Relaxed structures: Fm-3m Pt(110) on R-3m Bi(0001)

8 cells of Pt(110) on 5 of Bi(0001), with [001] along [10-10]; the film is strained by +1.6% and −0.4% in the plane and −0.4% along its normal. The learned potential PET-MAD placed the film on the substrate, for up to three pairs of terminations. DFT then relaxed up to 6 Å on each side of the interface, with the rest of the substrate held and the rest of the film rigid, and the same atoms of each slab alone.

The interface (Bi30Pt72), relaxed in r2SCAN+rVV10:
102
Lattice="0 7.8353 0 -11.3092 -3.9176 0 0 0 35.84" pbc="T T F"
Bi -6.792 -1.302 6.549
Bi -9.053 2.616 6.549
Bi -4.53 2.616 6.549
Bi -0.006 2.616 6.549
Bi -2.268 6.534 6.549
Bi -9.055 0.007 8.149
Bi -4.531 0.007 8.149
Bi -0.007 0.007 8.149
Bi -6.793 3.924 8.149
Bi -2.269 3.924 8.149
Bi -9.05 -2.613 10.696
Bi -6.788 1.305 10.696
Bi -2.265 1.305 10.696
Bi -4.527 5.223 10.696
Bi -0.003 5.223 10.696
Bi -11.305 -1.314 12.33
Bi -6.778 -1.341 12.273
Bi -9.055 2.607 12.33
Bi -4.535 2.62 12.312
Bi -2.282 6.512 12.331
Bi -4.499 0.148 14.353
Bi -7.483 0.416 14.99
Bi -6.265 5.429 15.758
Bi -0.497 0.483 15.93
Bi -0.455 5.126 15.931
Bi -2.628 2.825 16.612
Bi -5.702 2.437 16.732
Bi -9.335 -1.18 16.919
Bi -9.037 2.847 16.883
Bi -3.35 -1.102 16.987
Pt -7.527 0.768 18.122
Pt -4.815 4.735 18.232
Pt -7.563 4.844 18.187
Pt -1.883 4.758 18.343
Pt -10.478 -3.145 18.409
Pt -10.427 0.89 18.358
Pt -1.898 0.874 18.352
Pt -4.727 0.74 18.522
Pt -6.182 -1.158 19.717
Pt -6.184 2.789 19.69
Pt -3.347 2.818 19.746
Pt -0.49 2.807 19.746
Pt -8.977 -1.106 19.767
Pt -8.953 2.795 19.77
Pt -0.528 6.7 19.768
Pt -3.336 6.665 19.852
Pt -10.394 0.835 21.142
Pt -7.553 0.828 21.086
Pt -1.92 0.843 21.137
Pt -4.767 4.724 21.126
Pt -1.915 4.728 21.149
Pt -7.567 4.751 21.095
Pt -10.397 -3.091 21.156
Pt -4.747 0.822 21.203
Pt -8.973 -1.13 22.509
Pt -6.168 -1.146 22.505
Pt -3.33 -1.147 22.55
Pt -8.977 2.784 22.506
Pt -6.172 2.784 22.492
Pt -3.33 2.789 22.515
Pt -0.497 2.782 22.518
Pt -0.506 6.699 22.521
Pt -10.4 -3.095 23.906
Pt -10.4 0.823 23.906
Pt -7.573 0.823 23.906
Pt -4.745 0.823 23.906
Pt -1.918 0.823 23.906
Pt -7.573 4.74 23.906
Pt -4.745 4.74 23.906
Pt -1.918 4.74 23.906
Pt -8.985 -1.136 25.259
Pt -6.157 -1.136 25.259
Pt -3.33 -1.136 25.259
Pt -8.985 2.782 25.259
Pt -6.157 2.782 25.259
Pt -3.33 2.782 25.259
Pt -0.503 2.782 25.259
Pt -0.503 6.7 25.259
Pt -10.397 -3.093 26.633
Pt -10.397 0.825 26.633
Pt -7.569 0.825 26.633
Pt -4.742 0.825 26.633
Pt -1.915 0.825 26.633
Pt -7.569 4.742 26.633
Pt -4.742 4.742 26.633
Pt -1.915 4.742 26.633
Pt -8.98 -1.135 28.128
Pt -6.152 -1.135 28.128
Pt -3.325 -1.135 28.128
Pt -8.98 2.783 28.128
Pt -6.152 2.783 28.128
Pt -3.325 2.783 28.128
Pt -0.498 2.783 28.128
Pt -0.498 6.7 28.128
Pt -10.39 -3.093 29.295
Pt -10.39 0.825 29.295
Pt -7.563 0.825 29.295
Pt -4.736 0.825 29.295
Pt -1.908 0.825 29.295
Pt -7.563 4.742 29.295
Pt -4.736 4.742 29.295
Pt -1.908 4.742 29.295

The strained slab of Fm-3m Pt(110) alone (Pt72), relaxed in r2SCAN+rVV10:
72
Lattice="0 7.8353 0 -11.3092 -3.9176 0 0 0 24" pbc="T T F"
Pt -10.39 -3.1 6.644
Pt -10.39 0.818 6.644
Pt -7.563 0.818 6.644
Pt -4.736 0.818 6.644
Pt -1.908 0.818 6.644
Pt -7.563 4.735 6.644
Pt -4.736 4.735 6.644
Pt -1.908 4.735 6.644
Pt -8.978 -1.141 7.788
Pt -6.15 -1.141 7.788
Pt -3.323 -1.141 7.788
Pt -8.978 2.776 7.788
Pt -6.15 2.776 7.788
Pt -3.323 2.776 7.788
Pt -0.496 2.776 7.788
Pt -0.496 6.694 7.788
Pt -10.393 -3.1 9.293
Pt -10.393 0.817 9.293
Pt -7.566 0.817 9.293
Pt -4.739 0.817 9.293
Pt -1.912 0.817 9.293
Pt -7.566 4.735 9.293
Pt -4.739 4.735 9.293
Pt -1.912 4.735 9.293
Pt -8.98 -1.142 10.621
Pt -6.153 -1.142 10.621
Pt -3.326 -1.142 10.621
Pt -8.98 2.776 10.621
Pt -6.153 2.776 10.621
Pt -3.326 2.776 10.621
Pt -0.499 2.776 10.621
Pt -0.499 6.694 10.621
Pt -10.394 -3.1 12.01
Pt -10.394 0.818 12.01
Pt -7.567 0.817 12.01
Pt -4.739 0.817 12.01
Pt -1.912 0.818 12.01
Pt -7.567 4.735 12.01
Pt -4.739 4.735 12.01
Pt -1.912 4.735 12.01
Pt -8.979 -1.141 13.363
Pt -6.151 -1.141 13.363
Pt -3.324 -1.141 13.363
Pt -8.979 2.777 13.363
Pt -6.151 2.777 13.363
Pt -3.324 2.777 13.363
Pt -0.497 2.777 13.363
Pt -0.497 6.695 13.363
Pt -10.39 -3.098 14.737
Pt -10.39 0.82 14.737
Pt -7.563 0.82 14.737
Pt -4.736 0.82 14.737
Pt -1.909 0.82 14.737
Pt -7.563 4.737 14.737
Pt -4.736 4.737 14.737
Pt -1.909 4.737 14.737
Pt -8.974 -1.14 16.233
Pt -6.146 -1.14 16.233
Pt -3.319 -1.14 16.233
Pt -8.974 2.778 16.233
Pt -6.146 2.778 16.233
Pt -3.319 2.778 16.233
Pt -0.492 2.778 16.233
Pt -0.492 6.695 16.233
Pt -10.384 -3.098 17.399
Pt -10.384 0.819 17.399
Pt -7.557 0.819 17.399
Pt -4.729 0.819 17.399
Pt -1.902 0.819 17.399
Pt -7.557 4.737 17.399
Pt -4.729 4.737 17.399
Pt -1.902 4.737 17.399
